Relaxed surfaces of Y27Ge53 (C2)

Miller indices refer to the conventional cell with roughly a = 6.9 Å, b = 11.9 Å, c = 43.1 Å, beta = 96.1°. A slab's termination, or an adsorbate's site, needn't be the most stable one. Unless it was free, the lattice is the bulk crystal's, which may come from another functional.

A (110) slab (159 Ge and 81 Y atoms), relaxed in r2SCAN with the first 68 atoms held:
240
Lattice="6.8793 0 0 -2.3022 42.924 0 0 0 34.6964" pbc="T T F"
Y -0.025 5.274 15.002
Y 1.07 27.232 15.056
Ge 2.283 3.258 15.234
Ge 3.386 24.287 15.177
Ge -1.16 25.223 15.158
Ge -0.271 41.907 15.153
Y 0.007 1.107 15.413
Ge 1.175 20.837 15.498
Ge 4.83 3.226 15.629
Ge 1.361 15.871 15.644
Ge 2.267 41.953 15.571
Ge 5.72 19.914 15.651
Y 4.549 39.861 15.786
Y 3.487 17.92 15.928
Ge 5.715 15.74 16.044
Ge -0.228 33.584 15.959
Ge 2.28 37.778 15.969
Y 3.405 13.787 16.229
Y 4.569 35.707 16.174
Ge 1.38 7.491 16.421
Ge 0.67 11.701 16.439
Ge 2.28 33.639 16.366
Ge -0.227 37.832 16.386
Y 3.419 9.617 16.619
Y 4.56 31.536 16.575
Ge 5.715 7.534 16.805
Y 4.53 27.401 16.848
Ge 2.282 29.502 16.752
Y 3.434 5.449 17.04
Ge 2.28 25.412 17.135
Ge -0.233 29.451 17.148
Ge 0.622 3.374 17.193
Y 3.34 1.286 17.331
Ge -0.053 24.485 17.292
Ge 2.28 20.094 17.632
Ge 4.612 21.032 17.612
Ge -1.141 42.064 17.567
Y 0.028 18.089 17.719
Y 1.168 40.059 17.751
Ge 3.883 37.968 17.943
Ge 3.208 42.227 17.914
Ge 4.785 11.847 17.987
Ge 2.279 16.004 18.016
Y 1.133 35.889 18.143
Y -0.002 13.969 18.218
Ge -1.164 33.807 18.344
Ge 2.278 11.867 18.399
Ge 4.798 16.125 18.408
Y 1.125 31.717 18.521
Y -0.011 9.803 18.593
Ge 3.888 29.602 18.733
Ge 3.174 33.841 18.736
Ge 4.767 3.461 18.818
Ge 2.268 7.727 18.791
Y 1.239 27.594 18.934
Y -0.023 5.627 18.973
Ge -1.162 25.944 19.081
Ge 2.253 3.551 19.174
Ge 4.786 7.758 19.189
Ge 3.503 24.665 19.201
Y 0.056 1.479 19.4
Ge -1.164 22.937 19.36
Ge 1.051 21.212 19.52
Ge -0.273 38.124 19.527
Ge 5.717 19.93 19.642
Ge 0.469 42.32 19.564
Y 4.559 40.246 19.739
Y 3.315 18.281 19.81
Ge 5.59 18.726 7.546
Ge 1.079 18.855 7.497
Ge 1.14 14.99 7.993
Y 3.246 17.101 8.037
Ge 5.53 10.853 8.227
Ge 1.169 10.874 8.371
Y 3.265 12.892 8.518
Ge 1.194 6.732 8.775
Y 3.261 8.908 8.91
Ge 5.576 2.647 9.007
Ge 1.214 2.553 9.188
Y 3.264 4.613 9.304
Ge 3.307 41.365 9.388
Ge 4.6 19.724 9.547
Ge -1.053 41.347 9.527
Y 3.348 0.534 9.691
Ge 4.679 15.193 9.728
Ge 2.16 19.294 9.733
Ge -1.1 37.185 9.757
Ge 3.263 37.212 9.869
Y 0 17.22 9.98
Y 1.115 39.326 10.011
Y -0.1 13.142 10.112
Ge 2.228 15.174 10.171
Ge 3.376 33.047 10.152
Ge -0.999 33.073 10.265
Y 1.138 35.155 10.405
Y -0.09 8.963 10.494
Ge 4.51 11.09 10.518
Ge -1.073 29.02 10.55
Ge 4.65 6.898 10.56
Ge 3.313 28.953 10.741
Ge 1.953 11.108 10.825
Ge 3.405 25.16 10.842
Y 1.154 31.032 10.831
Y -0.055 4.88 10.923
Ge -1.072 25.104 10.896
Ge 2.216 6.945 10.983
Y 1.138 26.929 11.066
Y 6.765 0.695 11.236
Ge 4.523 2.771 11.281
Ge 1.973 2.81 11.652
Ge 5.696 19.475 11.745
Ge 1.141 20.439 11.703
Y 4.568 39.458 11.658
Ge 2.261 41.552 11.666
Y 3.432 17.517 11.82
Y 4.583 35.33 12.047
Ge -0.027 37.411 12.015
Ge -0.255 41.604 11.977
Ge 5.725 15.346 12.051
Y 3.479 13.313 12.303
Ge 2.484 37.433 12.304
Ge 2.325 33.27 12.421
Ge 6.097 11.26 12.452
Ge 1.354 15.499 12.512
Y 4.609 31.191 12.472
Y 3.492 9.267 12.672
Ge -0.192 33.308 12.717
Ge 5.778 7.133 12.823
Ge 0.033 29.066 12.832
Y 4.67 27.076 12.955
Y 3.498 4.994 13.098
Ge -0.055 24.355 13.074
Ge 2.321 25.289 13.135
Ge 6.071 2.988 13.231
Ge 2.564 29.157 13.214
Ge 1.428 7.187 13.344
Y 3.55 0.978 13.507
Ge 2.061 22.463 13.485
Ge 4.443 20.673 13.585
Ge 3.886 41.723 13.572
Ge 2.257 19.368 13.73
Y -0.133 17.682 13.881
Y 1.123 39.623 13.871
Ge 4.105 15.688 14.023
Ge -1.495 37.606 14.001
Ge 2.113 11.474 14.238
Y 1.146 35.584 14.249
Y -0.07 13.582 14.272
Ge 3.89 33.46 14.354
Ge 4.64 11.515 14.647
Y -0.066 9.4 14.666
Y 1.153 31.336 14.658
Ge 4.133 7.324 14.794
Ge -1.492 29.386 14.778
Ge 0.667 16.194 20.017
Y 3.414 14.073 20.12
Y 4.576 36.062 20.103
Ge 2.32 38.179 20.063
Ge 6.026 12.055 20.366
Ge 0.408 34.011 20.354
Y 3.404 10.026 20.51
Ge -0.134 29.81 20.47
Y 4.612 31.951 20.482
Ge 0.652 7.901 20.808
Y 3.402 5.773 20.895
Ge 2.419 29.949 20.892
Y 4.529 27.781 20.969
Ge -0.063 24.816 21.102
Ge 2.263 25.749 21.098
Ge 3.15 42.437 21.082
Ge 6.106 3.772 21.152
Y 3.445 1.743 21.262
Ge 2.228 20.441 21.625
Ge -1.195 42.608 21.552
Ge 4.741 16.332 21.678
Ge 4.669 21.024 21.681
Y 1.022 40.375 21.688
Ge 3.126 34.159 21.809
Y -0.022 18.412 21.855
Ge -1.559 38.36 21.909
Ge 2.228 16.33 21.979
Ge 2.055 12.203 22.068
Y 1.036 36.344 22.062
Y -0.044 14.3 22.311
Ge -1.234 34.242 22.324
Ge 4.76 8.053 22.428
Ge 4.564 12.22 22.363
Y 1.053 32.103 22.482
Ge 2.24 8.1 22.731
Y -0.036 10.18 22.716
Y 0.988 28.127 22.735
Ge -1.555 30.153 22.701
Ge 2.053 3.91 22.813
Ge 4.587 3.947 23.097
Y -0.009 6.03 23.13
Ge -1.116 25.989 23.05
Ge 3.444 25.003 23.18
Y -0.06 1.842 23.411
Ge 2.26 42.722 23.406
Ge 2.567 38.523 23.532
Y 3.432 18.549 23.676
Ge 0.009 38.555 23.848
Y 4.598 40.679 23.828
Ge 1.218 20.43 23.914
Ge 5.669 20.382 23.871
Ge -0.184 42.731 23.89
Y 3.399 14.457 23.981
Ge 5.55 16.503 24.135
Ge 1.17 16.615 24.235
Ge 2.344 34.407 24.176
Ge 2.585 30.277 24.312
Y 4.632 36.48 24.269
Y 3.411 10.318 24.369
Ge 1.265 12.425 24.505
Ge 5.635 12.473 24.618
Ge -0.087 34.441 24.574
Y 3.428 6.193 24.715
Ge 0.059 30.201 24.673
Y 4.628 32.416 24.655
Ge 2.373 26.684 24.769
Ge 5.564 8.294 24.877
Ge 1.197 8.303 25.005
Y 4.71 28.31 25.002
Y 3.504 2.087 25.117
Ge 0.08 25.609 25.195
Ge 1.299 4.099 25.253
Ge 5.665 4.14 25.36
Ge 2.353 24.212 25.491
Y 1.262 40.729 25.469
Ge 3.321 42.915 25.599
Y 1.267 36.737 25.825
Ge 3.357 38.762 25.981
Ge -1.013 38.77 26.135
Y 1.291 32.435 26.269
Ge 3.342 34.653 26.388
Y 1.139 28.346 26.758
Ge 3.35 30.44 26.765
Ge -1.014 30.699 26.915
Ge 3.335 26.221 27.09
Ge -1.092 26.581 27.205

A (13-1) slab (159 Ge and 81 Y atoms), relaxed in r2SCAN with the first 111 atoms held:
240
Lattice="11.9212 0 0 1.978 42.754 0 0 0 27.9736" pbc="T T F"
Ge 5.933 2.053 11.741
Ge 12.324 36.449 11.739
Ge 1.971 2.126 11.777
Ge 3.582 36.456 11.771
Ge 11.556 40.691 11.832
Ge 5.943 6.245 11.866
Ge 9.926 6.237 11.861
Ge 8.359 40.628 11.891
Ge 1.978 10.417 11.975
Ge 5.954 10.402 11.977
Ge 9.924 14.475 12.085
Ge 5.954 14.555 12.09
Ge 1.982 18.312 12.188
Ge 5.956 18.661 12.198
Ge 9.93 18.666 12.195
Ge 1.981 21.331 12.266
Ge 5.957 24.001 12.34
Ge 9.928 23.996 12.339
Ge 1.983 24.35 12.349
Ge 5.96 28.107 12.449
Ge 9.933 28.187 12.446
Ge 11.473 2.036 12.643
Ge 1.983 32.245 12.555
Ge 5.958 32.26 12.558
Ge 8.291 1.972 12.682
Ge 5.963 36.418 12.659
Ge 9.928 36.425 12.666
Ge 0.401 6.205 12.798
Ge 3.556 6.206 12.756
Ge 2.007 40.535 12.781
Ge 5.957 40.61 12.757
Ge 8.332 10.397 12.874
Ge 11.503 10.394 12.909
Ge 3.572 14.617 12.998
Ge 12.304 14.617 13.017
Ge 3.901 19.57 13.326
Ge 11.986 19.569 13.329
Ge 3.981 2.014 13.386
Ge 7.943 19.564 13.447
Y 7.956 25.98 13.43
Ge 7.924 6.196 13.47
Ge 3.985 10.374 13.582
Y 4.058 25.974 13.599
Y 11.818 25.973 13.581
Y 3.974 30.118 13.627
Ge 7.935 14.596 13.699
Y 7.926 30.118 13.652
Y 11.931 30.12 13.661
Y 3.975 34.305 13.753
Y 7.94 34.307 13.758
Y 11.918 34.302 13.764
Y 4.008 38.491 13.879
Y 7.923 38.477 13.859
Y 11.91 38.494 13.864
Y 3.911 42.665 13.896
Y 7.945 42.662 14.002
Y 1.966 4.078 14.139
Y 5.952 4.094 14.078
Y 9.923 4.077 14.091
Y 11.949 42.66 14.054
Y 1.97 8.266 14.215
Y 5.952 8.264 14.21
Y 9.929 8.268 14.217
Y 9.93 12.45 14.344
Y 1.958 12.453 14.319
Y 5.964 12.453 14.313
Ge 1.973 27.972 14.277
Y 5.853 16.595 14.393
Y 10.013 16.598 14.372
Ge 9.949 32.195 14.387
Y 1.987 16.592 14.543
Ge 1.978 23.004 14.527
Ge 1.966 36.384 14.479
Ge 6.022 23.003 14.647
Ge 9.859 23.001 14.648
Ge 9.927 40.555 14.563
Ge 6.359 27.955 14.965
Ge 9.544 27.953 14.965
Ge 2.37 32.177 15.096
Ge 5.543 32.175 15.064
Ge 7.928 2.035 15.215
Ge 11.891 1.961 15.179
Ge 6.36 36.357 15.177
Ge 9.54 36.365 15.209
Ge 3.963 6.146 15.3
Ge 11.901 6.153 15.304
Ge 2.395 40.536 15.329
Ge 5.593 40.599 15.271
Ge 7.935 10.326 15.414
Ge 11.912 10.31 15.415
Ge 3.96 14.384 15.523
Ge 11.912 14.463 15.529
Ge 7.94 18.22 15.626
Ge 3.967 18.574 15.634
Ge 11.914 18.57 15.636
Ge 7.939 21.239 15.704
Ge 3.965 23.904 15.777
Ge 11.914 23.909 15.778
Ge 7.941 24.258 15.787
Ge 11.918 28.015 15.887
Ge 3.969 28.095 15.884
Ge 7.941 32.153 15.993
Ge 11.915 32.169 15.997
Ge 2.328 1.88 16.121
Ge 5.509 1.944 16.081
Ge 3.965 36.333 16.104
Ge 11.921 36.326 16.098
Ge 6.359 6.113 16.237
Ge 9.514 6.115 16.194
Ge 7.965 40.443 16.22
Ge 11.914 40.518 16.195
Ge 1.962 22.854 8.516
Ge 7.933 24.953 8.59
Ge 6.254 23.074 8.669
Ge 9.641 23.109 8.665
Ge 3.991 24.249 8.921
Ge 11.893 24.309 8.896
Ge 11.833 28.263 9.044
Ge 4.1 28.357 9.054
Ge 12.001 32.345 9.151
Ge 7.811 32.378 9.164
Ge 1.915 2.035 9.329
Ge 6.006 2.119 9.308
Ge 4.086 36.507 9.297
Ge 11.832 36.51 9.289
Ge 5.83 6.271 9.427
Ge 9.978 6.273 9.429
Ge 7.784 40.594 9.436
Ge 12.014 40.704 9.382
Ge 1.925 10.491 9.547
Ge 6.072 10.492 9.542
Ge 5.915 14.819 9.675
Ge 9.941 14.809 9.672
Y 2.021 26.155 9.889
Y 5.81 26.157 10.121
Y 1.958 30.226 10.123
Y 9.947 30.306 10.101
Y 10.032 26.157 10.151
Y 1.945 34.439 10.221
Y 9.958 34.383 10.202
Y 5.979 30.283 10.251
Y 5.958 34.41 10.348
Y 1.948 38.545 10.319
Y 9.992 38.627 10.34
Y 9.836 42.687 10.344
Ge 9.875 2.091 10.429
Y 4.025 0.069 10.491
Y 3.985 4.079 10.541
Y 11.935 4.191 10.546
Ge 2.052 6.287 10.509
Y 5.918 38.548 10.464
Y 13.891 42.744 10.511
Y 7.885 4.27 10.558
Y 7.885 8.243 10.642
Y 4.014 8.477 10.646
Ge 9.836 10.441 10.606
Y 11.906 8.367 10.686
Ge 2.015 14.647 10.718
Y 4.03 12.476 10.766
Y 11.884 12.549 10.789
Y 7.89 12.649 10.788
Ge 7.943 23.352 10.847
Ge 7.945 28.187 10.922
Ge 3.962 32.334 11.022
Y 7.961 16.645 11.12
Y 11.795 16.734 11.077
Y 4.085 16.771 11.073
Ge 7.956 36.468 11.115
Ge 3.866 23.116 11.247
Ge 12.02 23.139 11.223
Ge 3.975 40.66 11.216
Ge 3.601 28.105 11.502
Ge 12.293 28.121 11.489
Ge 8.327 32.29 11.626
Ge 11.543 32.308 11.598
Ge 2.359 10.277 16.35
Ge 5.578 10.278 16.381
Ge 9.558 14.444 16.475
Ge 6.31 14.469 16.5
Ge 9.902 1.923 16.742
Ge 1.989 6.086 16.838
Ge 6.027 19.341 16.849
Ge 9.848 19.349 16.831
Y 5.835 25.835 16.892
Y 10.045 25.798 16.897
Y 2.003 25.934 16.857
Ge 9.914 10.238 16.954
Ge 1.979 14.393 17.061
Ge 1.976 18.919 17.103
Ge 7.981 27.927 17.244
Y 1.935 29.923 17.183
Y 5.93 30.023 17.184
Y 9.991 30.096 17.208
Y 9.98 34.094 17.319
Y 5.959 34.209 17.288
Y 1.932 34.324 17.331
Ge 3.885 32.134 17.358
Y 1.915 38.307 17.444
Y 5.953 38.374 17.394
Y 10.01 38.495 17.429
Y 9.862 42.5 17.429
Y 11.892 4.002 17.494
Ge 8.028 36.305 17.461
Ge 3.94 40.47 17.535
Y 2.014 42.633 17.476
Y 11.918 8.158 17.618
Y 5.983 42.601 17.605
Y 4 3.935 17.653
Y 7.912 4.037 17.676
Y 11.935 12.29 17.723
Y 7.898 8.129 17.756
Y 3.99 8.18 17.759
Y 4.11 16.453 17.826
Y 3.975 12.266 17.883
Y 7.892 12.336 17.873
Y 11.728 16.442 17.864
Y 7.982 16.46 18.054
Ge 3.991 27.765 18.3
Ge 11.877 27.752 18.302
Ge 7.889 32.086 18.423
Ge 12.036 32.072 18.431
Ge 6.062 1.879 18.535
Ge 4.02 36.286 18.538
Ge 11.796 36.273 18.538
Ge 1.852 1.968 18.585
Ge 7.902 40.451 18.647
Ge 12.004 40.57 18.634
Ge 5.861 6.05 18.681
Ge 10.058 6.054 18.661
Ge 1.842 10.192 18.812
Ge 6.025 10.204 18.829
Ge 10.041 14.244 18.921
Ge 5.863 14.316 18.934
Ge 5.961 18.284 19.148
Ge 9.926 18.362 19.145
Ge 1.995 20.113 19.271
Ge 1.968 17.467 19.482
Ge 7.937 19.072 20.396
Ge 3.874 18.797 20.501
Ge 12.014 18.849 20.506
